Relaxed surfaces of CsMo20P16Sb8 (P-6m2)

Miller indices refer to the conventional cell with roughly a = 6.5 Å, c = 23.8 Å. A slab's termination, or an adsorbate's site, needn't be the most stable one. Unless it was free, the lattice is the bulk crystal's, which may come from another functional.

A (20-21) slab (4 Cs, 80 Mo, 64 P and 32 Sb atoms), relaxed in r2SCAN+rVV10 with the first 74 atoms held:
180
Lattice="6.4794 0 0 3.2397 47.5258 0 0 0 27.5311" pbc="T T F"
Sb 6.479 14.645 11.783
Sb 3.24 14.671 11.791
Mo 1.62 23.1 11.846
Mo 4.859 23.1 11.846
Sb 4.864 38.435 11.784
Sb 8.095 38.435 11.784
Mo 3.24 46.863 11.847
Mo 6.479 46.863 11.847
Mo 3.24 2.483 12.221
Mo 6.479 2.481 12.221
P 3.24 18.248 12.21
P 6.479 18.252 12.212
Mo 4.859 26.244 12.22
Mo 8.099 26.244 12.22
P 4.858 42.011 12.212
P 8.101 42.011 12.212
Cs 3.24 34.927 12.311
Mo 3.24 5.615 12.593
Mo 6.479 5.612 12.586
P 3.24 21.412 12.588
P 6.479 21.414 12.588
Mo 4.865 29.374 12.596
Mo 8.093 29.374 12.596
P 4.86 45.175 12.588
P 8.099 45.175 12.588
P 1.62 0.805 12.963
P 4.859 0.805 12.963
P 3.24 24.567 12.963
P 6.479 24.566 12.963
P 1.618 3.969 13.34
P 4.861 3.969 13.34
P 3.24 27.732 13.337
P 6.479 27.728 13.339
Sb 1.624 7.546 13.762
Sb 4.855 7.546 13.762
Sb 3.24 31.308 13.769
Sb 6.479 31.335 13.768
Mo 3.24 16.491 13.886
Mo 6.479 16.496 13.88
Mo 4.865 40.258 13.89
Mo 8.093 40.258 13.89
Mo 3.24 19.623 14.259
Mo 6.479 19.625 14.259
Mo 4.859 43.388 14.259
Mo 8.099 43.388 14.259
Sb 1.624 14.341 14.57
Sb 4.855 14.341 14.57
Mo 3.24 22.769 14.633
Mo 6.479 22.769 14.633
Sb 3.24 38.103 14.577
Sb 6.479 38.076 14.569
Mo 4.859 46.532 14.632
Mo 8.1 46.532 14.632
Mo 1.62 2.15 15.006
Mo 4.86 2.15 15.006
P 1.618 17.916 14.998
P 4.861 17.916 14.998
Mo 3.24 25.915 15.007
Mo 6.479 25.913 15.007
P 3.24 41.68 14.996
P 6.479 41.684 14.998
Cs 6.479 10.832 15.097
Mo 1.626 5.28 15.382
Mo 4.854 5.28 15.382
P 1.62 21.081 15.374
P 4.859 21.081 15.374
Mo 3.24 29.047 15.379
Mo 6.479 29.044 15.372
P 3.24 44.844 15.374
P 6.479 44.845 15.374
P 3.24 0.472 15.749
P 6.479 0.473 15.749
P 4.859 24.236 15.749
P 8.1 24.236 15.749
Sb 1.572 4.778 7.689
Sb 4.907 4.778 7.689
Sb 1.611 14.834 8.679
Sb 4.868 14.834 8.679
Sb 3.24 38.529 8.746
Sb 6.479 38.534 8.745
Mo 3.24 17.022 8.787
Mo 6.479 17.026 8.783
Mo 4.856 40.75 8.809
Mo 8.103 40.75 8.809
Mo 3.24 20.233 8.958
Mo 6.479 20.231 8.959
Mo 4.861 43.985 8.958
Mo 8.098 43.985 8.958
P 1.621 18.592 9.311
P 4.858 18.592 9.311
Mo 3.24 23.401 9.331
Mo 6.479 23.401 9.33
P 3.24 42.338 9.291
P 6.479 42.331 9.305
Mo 4.858 47.169 9.329
Mo 8.101 47.169 9.329
Mo 1.619 2.789 9.61
Mo 4.86 2.789 9.61
Cs 3.24 11.481 9.635
Mo 3.24 26.561 9.72
Mo 6.479 26.564 9.723
P 1.62 21.753 9.764
P 4.86 21.753 9.764
P 3.24 45.512 9.766
P 6.479 45.514 9.767
P 3.24 1.148 10.142
P 6.479 1.15 10.142
P 4.86 24.898 10.146
P 8.099 24.898 10.146
Mo 1.603 5.961 10.167
Mo 4.877 5.961 10.167
Mo 3.24 29.719 10.337
Mo 6.479 29.712 10.326
P 4.857 28.068 10.457
P 8.102 28.068 10.457
P 3.24 4.286 10.563
P 6.479 4.27 10.572
Sb 4.873 31.868 10.725
Sb 8.086 31.868 10.725
Sb 6.479 8.09 10.783
Sb 3.24 8.021 10.871
Mo 1.616 16.791 11.06
Mo 4.864 16.791 11.06
Mo 3.24 40.56 11.069
Mo 6.479 40.555 11.08
Mo 3.24 43.711 11.449
Mo 1.62 19.95 11.452
Mo 4.859 19.95 11.452
Mo 6.479 43.71 11.45
P 4.861 27.392 16.036
P 8.098 27.392 16.036
P 3.24 3.637 16.054
P 6.479 3.641 16.052
Mo 1.627 16.249 16.627
Mo 4.852 16.249 16.627
Mo 3.24 40.008 16.629
Mo 6.479 40.009 16.625
Sb 4.856 31.028 16.652
Sb 8.103 31.028 16.652
Sb 3.24 7.229 16.78
Sb 6.479 7.205 16.806
Mo 1.62 19.321 16.983
Mo 4.859 19.321 16.983
Mo 3.24 43.075 16.979
Mo 6.479 43.077 16.979
Sb 3.24 14.065 17.256
Sb 4.856 37.882 17.337
Sb 8.102 37.882 17.337
Sb 6.479 14.126 17.376
Mo 1.618 22.448 17.356
Mo 4.861 22.448 17.356
Mo 3.24 46.198 17.353
Mo 6.479 46.198 17.354
Mo 3.24 1.785 17.731
Mo 6.479 1.783 17.731
Mo 4.859 25.577 17.702
Mo 8.1 25.577 17.702
P 3.24 17.604 17.815
P 6.479 17.598 17.813
P 4.861 41.361 17.817
P 8.098 41.361 17.817
Cs 6.479 34.348 17.868
Mo 3.24 4.832 18.01
Mo 6.479 4.819 18.018
Mo 4.856 28.627 18.049
Mo 8.102 28.627 18.049
P 6.479 20.748 18.187
P 3.24 20.753 18.19
P 4.859 44.502 18.184
P 8.1 44.502 18.184
P 1.62 0.135 18.563
P 4.86 0.135 18.563
P 3.24 23.91 18.556
P 6.479 23.914 18.555
P 1.624 3.359 18.815
P 4.855 3.359 18.815
P 3.24 27.049 18.9
P 6.479 27.053 18.899
Sb 3.24 30.533 19.285
Sb 6.479 30.495 19.323

A (10-10) slab (2 Cs, 40 Mo, 32 P and 16 Sb atoms), relaxed in r2SCAN+rVV10 with the first 35 atoms held:
90
Lattice="6.4794 0 0 0 23.5967 0 0 0 26.6676" pbc="T T F"
P 1.62 1.589 11.931
P 4.859 1.589 11.931
P 1.618 4.776 11.932
P 4.861 4.776 11.932
Sb 1.624 8.377 11.929
Sb 4.855 8.377 11.929
Sb 1.624 15.22 11.929
Sb 4.855 15.22 11.929
P 1.618 18.821 11.932
P 4.861 18.821 11.932
P 1.62 22.008 11.931
P 4.859 22.008 11.931
Cs 0 11.798 12.866
Mo 1.619 0 13.801
Mo 4.86 0 13.801
Mo 1.62 3.166 13.801
Mo 4.86 3.166 13.801
Mo 1.626 6.318 13.805
Mo 4.854 6.318 13.805
Mo 1.626 17.279 13.805
Mo 4.854 17.279 13.805
Mo 1.62 20.431 13.801
Mo 4.86 20.431 13.801
P 0 1.589 14.737
P 3.24 1.587 14.737
P 0 4.776 14.735
P 3.24 4.771 14.737
Sb 0 8.377 14.741
Sb 3.24 8.404 14.737
Sb 0 15.22 14.741
Sb 3.24 15.193 14.737
P 0 18.821 14.735
P 3.24 18.825 14.737
P 0 22.008 14.737
P 3.24 22.009 14.737
Mo 1.619 0 8.447
Mo 4.86 0 8.447
Mo 1.621 3.209 8.466
Mo 4.859 3.209 8.466
Mo 1.621 20.388 8.466
Mo 4.859 20.388 8.466
Mo 1.617 6.44 8.707
Mo 4.862 6.44 8.707
Mo 1.617 17.157 8.707
Mo 4.862 17.157 8.707
Sb 3.24 8.649 8.902
Sb 0 8.653 8.913
Sb 0 14.944 8.913
Sb 3.24 14.947 8.902
P 0 4.806 8.992
P 3.24 4.809 9.003
P 0 18.791 8.992
P 3.24 18.787 9.003
P 0 1.594 9.071
P 3.24 1.593 9.071
P 0 22.003 9.071
P 3.24 22.004 9.071
Mo 0 0 10.964
Mo 3.24 0 10.965
Mo 0 3.176 10.97
Mo 3.24 3.177 10.971
Mo 0 6.351 10.974
Mo 3.24 6.355 10.981
Mo 0 17.245 10.974
Mo 3.24 17.241 10.981
Mo 0 20.42 10.97
Mo 3.24 20.419 10.971
Mo 0 0 16.544
Mo 3.24 0 16.544
Mo 0 3.148 16.541
Mo 3.24 3.147 16.542
Mo 3.24 6.248 16.548
Mo 3.24 17.349 16.548
Mo 0 20.449 16.541
Mo 3.24 20.449 16.542
Mo 0 6.246 16.552
Mo 0 17.351 16.552
Cs 3.24 11.798 17.085
Sb 1.616 8.268 17.529
Sb 4.863 8.268 17.529
Sb 1.616 15.329 17.529
Sb 4.863 15.329 17.529
P 1.619 1.583 17.575
P 4.86 1.583 17.575
P 1.622 4.754 17.568
P 4.858 4.754 17.568
P 1.622 18.842 17.568
P 4.858 18.842 17.568
P 1.619 22.013 17.575
P 4.86 22.013 17.575

A (20-23) slab (4 Cs, 80 Mo, 64 P and 32 Sb atoms), relaxed in r2SCAN+rVV10 with the first 69 atoms held:
180
Lattice="6.4794 0 0 3.2397 50.1058 0 0 0 26.8574" pbc="T T F"
Sb 1.624 5.691 11.443
Sb 4.855 5.691 11.443
Sb 6.479 30.742 11.449
Mo 1.62 0.154 11.456
Mo 4.86 0.154 11.456
Mo 3.24 25.207 11.456
Mo 6.479 25.209 11.456
Sb 3.24 30.769 11.454
P 1.62 23.407 11.807
P 4.86 23.407 11.807
P 3.24 48.46 11.807
P 6.479 48.459 11.806
Mo 1.62 18.301 11.971
Mo 4.859 18.301 11.971
Mo 3.24 43.352 11.97
Mo 6.479 43.354 11.971
P 3.24 16.471 12.31
P 6.479 16.474 12.313
P 4.861 41.523 12.312
P 8.098 41.523 12.312
Mo 1.626 3.122 12.518
Mo 4.854 3.122 12.518
Mo 3.24 28.178 12.508
Mo 6.479 28.18 12.516
P 3.24 1.352 12.876
P 6.479 1.357 12.876
P 4.858 26.409 12.878
P 8.101 26.409 12.878
Mo 1.62 21.283 13.034
Mo 4.859 21.283 13.034
Mo 3.24 46.335 13.035
Mo 6.479 46.335 13.035
P 3.24 19.472 13.382
P 6.479 19.473 13.382
P 4.859 44.525 13.382
P 8.1 44.525 13.382
Cs 6.479 8.599 13.475
Mo 6.479 14.391 13.548
Mo 3.24 14.385 13.553
Mo 4.854 39.441 13.558
Mo 8.105 39.441 13.558
Sb 1.624 12.136 13.742
Sb 4.855 12.136 13.742
Sb 3.24 37.163 13.735
Sb 6.479 37.187 13.748
Sb 6.479 4.746 14.092
Sb 3.24 4.774 14.096
Mo 1.62 24.264 14.098
Mo 4.859 24.264 14.098
Sb 4.864 29.802 14.085
Sb 8.095 29.802 14.085
Mo 3.24 49.319 14.099
Mo 6.479 49.317 14.099
P 3.24 22.464 14.45
P 6.479 22.463 14.449
P 4.859 47.518 14.449
P 8.1 47.518 14.449
Mo 3.24 17.356 14.613
Mo 6.479 17.358 14.614
Mo 4.86 42.411 14.614
Mo 8.099 42.411 14.614
P 1.618 15.527 14.954
P 4.861 15.527 14.954
P 3.24 40.585 14.955
P 6.479 40.581 14.952
Mo 3.24 2.182 15.151
Mo 6.479 2.184 15.159
Mo 4.865 27.232 15.16
Mo 8.093 27.232 15.16
Sb 3.24 3.211 7.5
Sb 6.479 3.207 7.499
Sb 4.854 28.262 7.503
Sb 8.105 28.262 7.503
Sb 1.624 13.951 8.087
Sb 4.856 13.951 8.087
Sb 3.24 38.955 8.115
Sb 6.479 38.951 8.112
Cs 3.24 10.378 8.543
Mo 3.24 16.075 8.686
Mo 6.479 16.066 8.682
Mo 4.864 41.091 8.707
Mo 8.095 41.091 8.707
Mo 3.24 0.909 9.038
Mo 6.479 0.907 9.039
Mo 4.861 25.962 9.04
Mo 8.098 25.962 9.04
P 3.24 24.164 9.112
P 6.479 24.162 9.112
P 4.86 49.214 9.113
P 8.099 49.214 9.113
P 1.618 17.47 9.568
P 4.862 17.47 9.568
Mo 3.24 19.15 9.597
Mo 6.479 19.153 9.595
P 3.24 42.503 9.565
P 6.479 42.514 9.554
Mo 4.858 44.193 9.598
Mo 8.101 44.193 9.598
Mo 3.24 3.925 10.146
Mo 6.479 3.922 10.144
Mo 4.852 28.982 10.147
Mo 8.107 28.982 10.147
P 1.62 2.217 10.228
P 4.859 2.217 10.228
P 3.24 27.27 10.224
P 6.479 27.278 10.226
Mo 3.24 22.182 10.554
Mo 6.479 22.181 10.554
Mo 4.86 47.233 10.555
Mo 8.099 47.233 10.555
P 1.62 20.461 10.715
P 4.859 20.461 10.715
P 3.24 45.51 10.714
P 6.479 45.509 10.713
Mo 1.616 15.324 10.847
Mo 4.863 15.324 10.847
Cs 6.479 34.534 10.827
Mo 3.24 40.368 10.871
Mo 6.479 40.376 10.861
Sb 3.24 13.114 11.041
Sb 6.479 13.084 10.993
Sb 4.858 38.148 11.001
Sb 8.101 38.148 11.001
P 1.621 0.431 15.456
P 4.858 0.431 15.456
P 3.24 25.482 15.458
P 6.479 25.478 15.459
Mo 3.24 20.357 15.665
Mo 6.479 20.359 15.666
Mo 4.857 45.413 15.666
Mo 8.102 45.413 15.666
P 1.62 18.559 15.961
P 4.859 18.559 15.961
P 3.24 43.612 15.962
P 6.479 43.615 15.959
Cs 3.24 32.712 16.089
Mo 1.631 13.518 16.157
Mo 4.849 13.518 16.157
Mo 3.24 38.569 16.154
Mo 6.479 38.566 16.157
Sb 3.24 11.252 16.278
Sb 4.861 36.344 16.392
Sb 8.098 36.344 16.392
Sb 6.479 11.298 16.459
Mo 3.24 23.336 16.711
Mo 6.479 23.337 16.712
Mo 4.847 48.393 16.712
Mo 8.112 48.393 16.712
Sb 1.632 3.768 16.947
Sb 4.848 3.768 16.947
Sb 6.479 28.828 16.947
Sb 3.24 28.801 16.967
Mo 1.623 16.449 17.177
Mo 4.856 16.449 17.177
P 1.62 21.56 17.201
P 4.859 21.56 17.201
Mo 3.24 41.503 17.177
Mo 6.479 41.502 17.176
P 3.24 46.614 17.212
P 6.479 46.617 17.195
Mo 1.664 1.175 17.631
Mo 4.816 1.175 17.631
P 3.24 14.623 17.597
P 6.479 14.616 17.588
Mo 3.24 26.215 17.638
Mo 6.479 26.229 17.633
P 4.859 39.674 17.593
P 8.1 39.674 17.593
Mo 1.618 19.387 18.122
Mo 4.861 19.387 18.122
P 1.615 24.605 18.123
P 4.864 24.605 18.123
Mo 3.24 44.437 18.124
Mo 6.479 44.443 18.119
P 6.479 49.616 18.128
P 3.24 49.699 18.113
P 3.24 17.771 18.575
P 6.479 17.762 18.568
P 4.862 42.821 18.571
P 8.097 42.821 18.571
